Relaxed structures: amorphous Zr80Si20 oxynitride with 13% N

A learned potential made each cell by melting and quenching, and DFT then relaxed it at 0 K.

A cell of the glass, with its volume free (N8O56Si7Zr27), relaxed in r2SCAN+rVV10:
98
Lattice="10.7361 0 0 0 10.7361 0 0 0 10.7361" pbc="T T T"
Zr 6.507 6.439 0.018
Zr 4.479 9.568 0.036
Zr 7.957 2.79 0.13
O 10.559 5.625 0.059
N 2.827 0.199 0.293
Zr 3.381 6.19 0.319
O 2.426 4.194 0.489
O 7.722 8.034 0.69
Zr 0.743 10.3 0.734
Zr 7.604 10.361 0.855
O 0.99 1.876 1.006
O 9.562 10.583 1.031
O 9.616 3.147 1.158
Zr 3.071 2.081 1.351
N 1.719 6.843 1.367
O 7.128 1.545 1.494
O 5.18 5.867 1.576
Si 0.202 6.16 1.565
O 3.596 8.43 1.679
O 5.71 9.953 1.714
O 4.983 3.23 2.045
O 9.813 7.18 2.102
Si 8.318 7.71 2.193
O 1.276 9.341 2.385
O 0.319 4.818 2.486
Si 2.117 7.948 2.63
Si 4.852 4.709 2.683
O 3.758 0.907 2.861
O 7.359 6.648 2.899
O 8.189 9.179 2.922
Zr 10.444 2.719 2.969
O 1.913 2.777 3.312
O 3.429 5.174 3.253
Zr 4.374 9.648 3.273
Zr 6.544 2.217 3.441
O 10.31 0.909 3.717
N 8.332 3.166 3.771
O 1.155 6.998 3.848
O 5.847 4.789 3.988
O 3.131 8.129 4
O 7.175 0.464 4.137
Zr 1.665 4.971 4.158
Si 7.395 9.624 4.343
N 5.925 8.79 4.481
Zr 6.234 6.764 4.649
Zr 3.107 1.703 4.796
N 4.984 2.383 4.848
O 10.72 3.916 4.843
O 3.566 10.421 4.999
Zr 8.694 4.405 5.272
Zr 10.058 0.176 5.488
O 0.695 9.545 5.489
O 7.983 6.453 5.595
O 8.423 9.333 5.583
O 2.686 3.666 5.691
Zr 1.737 7.886 5.717
Zr 5.029 3.977 6.089
O 1.363 5.844 6.136
O 5.067 6.088 6.249
O 0.409 1.69 6.483
O 7.068 4.082 6.612
O 3.459 8.184 6.805
Zr 4.443 10.127 6.788
Zr 0.983 3.746 6.915
O 5.972 0.596 7.032
O 8.758 0.913 7.033
O 3.163 1.049 7.016
O 9.582 3.859 7.057
Zr 8.041 7.724 7.368
O 6.157 8.664 7.546
O 0.621 8.204 7.721
O 4.301 3.613 7.868
Zr 4.615 7.123 8.123
O 9.326 6.3 8.215
Zr 7.318 10.656 8.244
Zr 10.052 1.563 8.391
Zr 8.093 4.621 8.399
N 8.928 9.199 8.404
O 6.785 6.353 8.566
O 0.924 4.754 8.674
O 1.212 2.485 8.827
Si 10.582 9.255 8.784
O 3.84 9.945 8.773
Zr 2.596 0.886 8.975
N 0.569 0.018 9.064
Zr 0.609 6.637 9.057
O 2.704 6.645 9.139
O 6.527 3.065 9.239
Si 4.932 3.459 9.343
O 9.424 3.286 9.415
O 8.349 1.019 9.748
O 4.869 4.968 9.96
O 6.322 10.219 9.997
O 4.044 2.295 10.084
N 4.895 7.59 10.157
O 0.224 8.477 10.213
Zr 0.583 3.653 10.561
O 7.726 4.85 10.583

A cell of the glass, with its volume free (N8O56Si7Zr27), relaxed in r2SCAN+rVV10:
98
Lattice="10.7105 0 0 0 10.7105 0 0 0 10.7105" pbc="T T T"
Zr 7.458 1.511 0.092
O 7.305 3.787 0.085
O 0.203 3.082 0.243
O 3.825 6.666 0.266
O 5.486 1.548 0.485
O 3.785 3.551 0.618
Zr 0.227 9.411 0.839
Zr 5.517 5.068 0.911
Zr 7.835 8.392 0.887
O 1.7 5.159 0.978
O 0.569 0.811 1.136
Zr 4.672 10.518 1.121
O 8.774 6.842 1.592
O 6.128 6.938 1.631
O 0.842 7.634 1.572
O 6.749 10.202 1.622
O 8.632 1.678 1.681
O 3.092 9.123 1.734
Si 2.789 4.191 1.756
O 9.315 9.545 1.968
Zr 2.774 7.115 2.115
Zr 10.479 2.675 2.292
O 6.193 3.889 2.302
O 3.869 5.294 2.413
N 3.713 0.82 2.635
Zr 10.273 6.427 2.805
N 1.987 3.219 2.906
O 10.039 4.456 2.969
Zr 8.201 0.169 3.232
Si 3.103 2.078 3.594
O 1.59 6.216 3.58
Zr 5.943 7.237 3.589
O 10.066 1.337 3.745
Zr 3.003 9.922 3.715
O 7.242 8.771 3.883
O 1.059 9.603 3.949
O 7.125 1.585 3.952
N 4.003 7.964 3.963
Zr 6.25 3.392 4.141
O 4.28 3.017 4.206
N 6.676 5.538 4.466
O 9.627 7.237 4.466
O 2.209 1.259 4.775
Zr 1.828 4.829 5.012
O 9.163 10.064 5.05
Zr 0.303 0.268 5.12
O 4.318 10.323 5.269
Zr 8.406 8.297 5.518
O 0.514 3.363 5.66
O 8.252 3.542 5.737
O 5.72 1.7 6.115
Si 6.797 5.898 6.094
O 6.241 7.507 6.101
Zr 4.152 8.295 6.139
O 0.512 5.861 6.241
O 3.13 6.44 6.26
O 3.029 3.933 6.372
Si 4.649 0.578 6.555
O 8.319 6.225 6.748
Zr 9.74 4.473 6.796
O 5.84 4.891 6.913
N 2.422 9.018 6.879
Zr 7.373 2.263 7.057
O 0.684 0.602 7.153
O 8.596 0.808 7.208
Zr 1.776 2.488 7.233
O 5.261 9.986 7.409
Zr 1.421 7.319 7.473
N 3.487 1.221 7.599
O 10.421 8.446 7.625
O 8.057 8.826 7.623
Zr 3.983 5.189 7.776
O 0.25 3.556 8.168
O 8.124 4.048 8.274
O 4.595 7.418 8.372
Zr 9.433 10.302 8.539
Zr 2.263 10.394 8.521
Zr 6.321 8.909 8.713
N 6.202 2.364 8.843
O 2.978 3.702 8.821
O 2.35 6.046 8.772
Zr 9.068 7.261 8.823
O 10.504 5.904 8.974
O 1.639 1.774 9.35
Si 6.819 3.906 9.254
O 5.507 4.911 9.464
O 2.424 8.523 9.544
Zr 4.163 2.133 9.648
Zr 1.172 4.589 9.727
O 7.248 7.34 9.746
O 0.533 10.414 9.677
O 7.385 10.357 9.677
O 9.453 1.33 9.781
Si 3.858 7.805 9.839
O 3.549 0.285 10.15
N 9.494 8.667 10.216
Si 0.331 1.481 10.336
O 5.014 8.888 10.37

A cell of the glass, with its volume free (N8O54Si6Zr27), relaxed in r2SCAN+rVV10:
95
Lattice="10.6005 0 0 0 10.6005 0 0 0 10.6005" pbc="T T T"
O 9.01 5.467 0.015
O 5.446 5.61 0.078
O 10.255 3.33 0.292
O 7.108 3.535 0.523
O 4.964 1.453 0.725
O 2.764 2.993 0.843
O 5.265 7.915 0.808
Zr 4.581 9.864 0.786
Zr 1.276 9.621 0.951
O 7.431 0.643 1.268
Zr 1.046 2.19 1.498
Si 4.184 2.636 1.527
Zr 8.646 4.132 1.692
O 5.1 3.902 1.982
O 2.482 8.502 1.975
O 9.938 9.254 1.986
Zr 8.94 7.361 2.125
Zr 5.024 6.065 2.16
O 9.486 2.009 2.313
O 7.366 6.028 2.26
O 1.749 0.585 2.411
O 10.15 5.534 2.369
O 3.034 5.96 2.607
Zr 8.555 0.014 2.716
O 4.557 10.242 2.876
O 7.508 8.831 2.966
O 3.944 2.182 3.087
O 0.886 3.224 3.179
Zr 1.428 5.131 3.448
O 4.83 7.664 3.438
N 7.905 3.693 3.714
Zr 2.801 8.042 3.892
Zr 5.68 3.189 4.114
O 5.518 5.162 4.093
Zr 3.073 0.714 4.239
O 9.102 7.025 4.192
Zr 5.85 9.271 4.195
O 6.978 0.531 4.267
Zr 9.685 2.726 4.306
O 1.145 6.888 4.426
O 9.529 0.596 4.594
Zr 7.503 5.751 4.562
O 1.595 9.666 4.592
O 2.692 4.524 5.045
O 3.946 9.534 5.175
O 1.469 1.662 5.33
O 0.061 4.333 5.255
O 6.587 7.479 5.415
O 4.44 1.95 5.453
O 3.385 7.081 5.853
Zr 10.325 6.373 5.964
Zr 0.467 10.574 6.044
Zr 7.865 0.622 6.115
O 6.409 3.557 6.107
O 8.863 2.419 6.263
Si 3.019 5.525 6.301
N 8.488 5.598 6.324
N 6.31 9.661 6.622
Zr 1.093 3.353 6.908
Si 6.636 8.02 6.926
O 9.215 9.957 6.885
O 4.23 4.835 7.121
N 1.54 5.558 7.168
Zr 3.649 8.653 7.154
Zr 4.728 2.919 7.272
Zr 8.038 4.027 7.444
O 1.829 9.679 7.405
O 10.38 7.607 7.603
O 4.093 0.136 7.744
O 6.399 1.349 7.668
N 0.499 1.353 7.729
O 2.788 2.579 7.92
O 5.372 7.566 7.874
Si 5.693 10.506 7.992
O 7.763 7.797 8.056
N 10.156 3.961 8.355
Zr 2.26 0.663 8.724
O 6.969 5.214 8.833
Zr 1.316 6.926 8.825
O 3.069 7.67 8.765
Zr 9.216 8.891 8.993
O 8.021 2.606 9.062
Zr 9.886 1.864 9.239
O 5.38 3.133 9.299
O 8.714 0.179 9.46
N 5.936 10.008 9.586
Zr 6.382 7.357 9.801
Si 10.251 4.697 9.909
Si 6.218 4.341 9.994
O 0.35 8.503 10.013
Zr 6.807 1.349 10.153
O 1.022 5.509 10.166
N 2.908 10.158 10.365
O 0.691 0.903 10.455
O 8.134 8.014 10.599

A cell of the glass, with its volume free (N10O57Si7Zr29), relaxed in r2SCAN+rVV10:
103
Lattice="10.8916 0 0 0 10.8916 0 0 0 10.8916" pbc="T T T"
O 8.063 8.464 0.02
O 6.54 5.111 0.14
O 2.276 6.925 0.144
O 0.693 5.06 0.342
Si 5.308 6.171 0.336
O 0.085 9.07 0.407
Si 6.99 9.733 0.379
N 10.193 2.611 0.483
Zr 3.756 10.86 0.487
O 8.957 4.984 0.626
N 8.195 0.041 0.699
Zr 5.597 3.302 0.727
O 2.46 2.973 0.851
O 4.149 5.141 0.891
O 5.307 1.243 1.012
O 7.594 2.663 1.133
Zr 0.42 7.016 1.113
Zr 1.073 1.708 1.286
N 5.938 7.182 1.485
Zr 7.865 6.375 1.591
O 3.576 9.242 1.766
Zr 9.507 9.635 1.765
O 6.379 9.759 1.895
O 9.358 7.692 2.111
O 2.67 0.577 2.223
Zr 9.495 3.592 2.174
Zr 7.163 1.053 2.447
O 10.592 5.49 2.648
O 0.109 10.631 2.642
O 5.371 3.382 2.655
O 1.302 7.765 2.847
Zr 5.053 8.368 2.872
O 0.301 2.608 2.999
O 7.733 5.405 3.299
Zr 2.075 9.833 3.304
O 2.219 4.467 3.423
N 8.505 2.299 3.598
O 8.495 10.417 3.589
Zr 4.178 4.478 3.82
O 4.352 6.527 3.783
Zr 1.045 5.947 4.018
O 5.978 0.626 4.078
O 6.424 8.554 4.369
O 3.509 8.924 4.467
O 1.453 0.547 4.61
O 3.56 2.551 4.623
Zr 10.275 0.036 4.716
Zr 1.447 2.616 4.706
O 5.886 3.975 5.106
Si 8.778 2.507 5.245
Zr 7.15 5.486 5.235
O 0.232 9.181 5.182
N 0.39 4.507 5.403
Zr 6.905 10.101 5.362
Zr 5.235 1.939 5.452
Zr 3.711 7.245 5.683
O 3.455 5.124 5.84
O 9.413 6.62 5.799
N 10.243 1.814 5.873
N 8.632 4.079 5.986
N 1.624 6.929 6.03
O 7.434 1.851 6.05
O 5.785 6.746 6.07
Si 9.957 5.119 6.25
O 8.806 10.208 6.269
O 5.202 0.087 6.464
Zr 0.012 7.975 6.721
O 1.9 2.794 6.76
Zr 1.846 4.818 7.101
O 5.248 2.679 7.428
O 6.81 5.085 7.566
O 4.22 8.14 7.585
N 6.825 9.099 7.561
O 1.246 0.178 7.747
Zr 7.363 3.241 7.66
Zr 0.341 1.896 7.845
O 10.562 5.456 7.764
Si 8.306 9.979 7.864
Zr 6.207 7.016 8.038
Zr 4.981 10.017 8.26
O 1.196 8.278 8.436
O 7.904 0.481 8.593
N 9.58 9.052 8.558
O 2.784 5.61 8.707
O 9.094 3.18 8.766
O 7.969 6.846 8.927
Si 4.992 2.32 8.98
O 1.011 3.604 9.055
O 4.346 0.881 9.194
Zr 2.897 7.602 9.285
O 10.358 0.817 9.438
Zr 0.737 10.103 9.449
O 6.546 2.522 9.574
Si 9 7.864 9.612
O 3.282 9.529 9.692
O 4.969 6.866 9.777
O 4.23 3.418 9.852
Zr 10.177 4.649 9.86
O 10.132 6.858 10.199
O 5.802 9.83 10.211
Zr 8.615 1.663 10.305
Zr 2.517 4.577 10.568
O 1.82 0.425 10.719

A cell of the glass, with its volume free (N8O58Si7Zr28), relaxed in r2SCAN+rVV10:
101
Lattice="10.8806 0 0 0 10.8806 0 0 0 10.8806" pbc="T T T"
Si 4.08 7.865 0.047
N 4.912 0.463 0.108
O 1.568 0.914 0.25
Zr 8.355 2.984 0.42
O 7.721 10.587 0.357
O 6.358 2.626 0.536
O 0.689 3.728 0.487
O 3.902 4.304 0.571
O 6.358 5.927 0.86
O 8.777 4.739 1.213
Zr 10.647 5.759 1.235
Zr 3.127 10.792 1.272
O 3.403 2.062 1.468
N 1.788 6.103 1.53
Zr 8.876 9.079 1.619
Zr 6.401 0.776 1.673
O 3.99 7.711 1.657
Zr 1.263 2.349 1.838
O 10.079 7.49 1.77
O 1.903 9.137 1.889
O 8.305 1.724 2.083
Si 2.408 7.56 2.174
Zr 4.156 3.725 2.52
Zr 7.456 5.774 2.523
N 7.711 7.742 2.848
O 4.684 10.834 2.764
O 10.174 9.978 3.039
O 7.614 10.373 3.048
O 1.98 0.52 3.135
O 10.739 2.058 3.256
O 5.705 2.398 3.277
O 10.606 5.05 3.305
N 2.229 3.39 3.384
O 3.701 5.542 3.389
O 8.306 3.902 3.707
Zr 9.211 0.817 3.817
O 6.065 5.055 3.775
N 1.977 7.554 3.818
Zr 1.251 9.556 3.915
Zr 1.655 5.54 3.958
Si 4.375 0.074 4.368
Si 9.645 4.415 4.468
Zr 7.522 8.763 4.532
Zr 1.537 1.949 4.806
O 3.418 9.71 4.833
Zr 6.632 3.257 4.863
O 3.669 1.367 5.088
Zr 4.579 5.907 5.134
O 5.811 10.408 5.075
O 8.903 5.721 5.18
O 0.199 0.39 5.261
O 5.971 7.64 5.257
O 8.276 2.022 5.465
O 8.585 10.434 5.538
N 10.547 3.599 5.659
O 2.588 5.147 5.707
O 9.288 8.177 5.69
O 4.967 4.1 5.84
O 1.061 8.944 5.901
O 0.407 6.335 6.066
Si 9.676 6.703 6.217
O 5.91 1.846 6.349
Zr 4.712 8.951 6.369
O 3.873 7.123 6.618
Zr 7.127 0.327 6.748
O 2.133 2.673 6.684
Zr 10.424 9.922 6.831
O 7.39 4.193 6.997
Zr 1.114 4.424 7.034
Zr 4.208 2.583 7.111
Zr 9.015 2.998 7.313
Zr 1.948 7.614 7.262
O 9.306 6.475 7.767
O 3.249 9.224 7.819
N 5.924 9.904 7.76
O 8.285 1.273 8.124
O 8.897 9.466 8.212
O 0.048 0.478 8.339
O 1.804 5.814 8.314
O 0.44 8.51 8.267
O 10.713 3.424 8.375
Si 6.717 4.359 8.543
O 3.811 1.208 8.618
N 5.276 3.5 8.682
O 6.578 5.916 9.05
Zr 4.502 10.289 9.177
O 8.024 3.689 9.325
Zr 9.836 7.651 9.363
Zr 0.797 1.966 9.52
O 2.448 3.267 9.453
Zr 9.069 10.816 9.716
O 3.432 6.713 10.056
O 0.105 6.216 10.183
Zr 4.423 2.524 10.346
Zr 2.22 5.179 10.376
Si 6.682 6.808 10.412
O 5.604 8.073 10.369
O 9.819 1.749 10.507
O 8.132 7.511 10.574
O 3.325 9.28 10.595
O 10.025 9.37 10.691
